Relaxed crystal structures

CsNiO2 (C2/m), relaxed in r2SCAN:
{"group": "C2/m", "cell": {"a": 12.165, "b": 5.334, "c": 5.382, "beta": 91.17}, "sites": [["Cs", "4i", 0.1827, 0, 0.2452], ["Ni", "4i", 0.4986, 0, 0.25], ["O", "4i", 0.401, 0, 0.0002], ["O", "4i", 0.4012, 0, 0.5059]]}

Ba3Ni2O6 (I4/mmm), relaxed in r2SCAN:
{"group": "I4/mmm", "cell": {"a": 3.905, "c": 21.549}, "sites": [["Ba", "2a", 0, 0, 0], ["Ba", "4e", 0, 0, 0.1812], ["Ni", "4e", 0, 0, 0.3966], ["O", "4e", 0, 0, 0.3083], ["O", "8g", 0, 0.5, 0.0883]]}

MgNi2O4 (I41/amd), relaxed in r2SCAN:
{"group": "I4_1/amd", "origin": 2, "cell": {"a": 5.603, "c": 8.824}, "sites": [["Mg", "4a", 0, 0.75, 0.125], ["Ni", "8d", 0, 0, 0.5], ["O", "16h", 0, 0.0253, 0.2621]]}

MgNi2O4 (I41/amd), relaxed in HSE06:
{"group": "I4_1/amd", "origin": 2, "cell": {"a": 5.578, "c": 8.867}, "sites": [["Mg", "4a", 0, 0.75, 0.125], ["Ni", "8d", 0, 0, 0.5], ["O", "16h", 0, 0.027, 0.2606]]}

ZnNi2O4 (I41/a), relaxed in r2SCAN:
{"group": "I4_1/a", "origin": 2, "cell": {"a": 5.843, "c": 8.01}, "sites": [["Zn", "4a", 0, 0.25, 0.125], ["Ni", "8d", 0, 0, 0.5], ["O", "16f", 0.0228, 0.0231, 0.7349]]}

CaNi2O4 (Cmcm), relaxed in r2SCAN:
{"group": "Cmcm", "cell": {"a": 3.017, "b": 9.583, "c": 9.5}, "sites": [["Ca", "4c", 0, 0.1062, 0.25], ["Ni", "8f", 0, 0.3608, 0.069], ["O", "4a", 0, 0, 0], ["O", "4c", 0, 0.4355, 0.25], ["O", "8f", 0, 0.2684, 0.6048]]}

Na5Ni9O16 (P2/m), relaxed in r2SCAN:
{"group": "P2/m", "cell": {"a": 5.087, "b": 11.5, "c": 5.367, "beta": 108.42}, "sites": [["Na", "1a", 0, 0, 0], ["Na", "2i", 0, 0.2583, 0], ["Na", "2j", 0.5, 0.136, 0], ["Ni", "1b", 0, 0.5, 0], ["Ni", "1g", 0.5, 0, 0.5], ["Ni", "1h", 0.5, 0.5, 0.5], ["Ni", "2k", 0, 0.1267, 0.5], ["Ni", "2k", 0, 0.3784, 0.5], ["Ni", "2l", 0.5, 0.2528, 0.5], ["O", "2m", 0.2162, 0, 0.6948], ["O", "2n", 0.1994, 0.5, 0.7102], ["O", "4o", 0.2115, 0.2523, 0.688], ["O", "4o", 0.2471, 0.3872, 0.3023], ["O", "4o", 0.25, 0.1271, 0.3026]]}

NaNi3O5 (Pnma), relaxed in r2SCAN:
{"group": "Pnma", "cell": {"a": 8.324, "b": 2.834, "c": 15.04}, "sites": [["Na", "4c", 0.0451, 0.25, 0.1356], ["Ni", "4c", 0.0997, 0.25, 0.6469], ["Ni", "4c", 0.1959, 0.25, 0.3173], ["Ni", "4c", 0.3284, 0.25, 0.9856], ["O", "4c", 0.0121, 0.25, 0.4191], ["O", "4c", 0.1964, 0.25, 0.8763], ["O", "4c", 0.2599, 0.25, 0.5578], ["O", "4c", 0.3044, 0.25, 0.2045], ["O", "4c", 0.4296, 0.25, 0.772]]}

LiNiO2 (C2/m), relaxed in r2SCAN:
{"group": "C2/m", "cell": {"a": 5.128, "b": 2.764, "c": 5.081, "beta": 112.46}, "sites": [["Li", "2a", 0, 0, 0], ["Ni", "2d", 0, 0.5, 0.5], ["O", "4i", 0.2261, 0, 0.7252]]}

SmNiO3 (Pnma), relaxed in r2SCAN:
{"group": "Pnma", "cell": {"a": 5.437, "b": 7.532, "c": 5.291}, "sites": [["Sm", "4c", 0.056, 0.25, 0.4872], ["Ni", "4a", 0, 0, 0], ["O", "4c", 0.4844, 0.25, 0.5809], ["O", "8d", 0.2073, 0.5429, 0.7074]]}
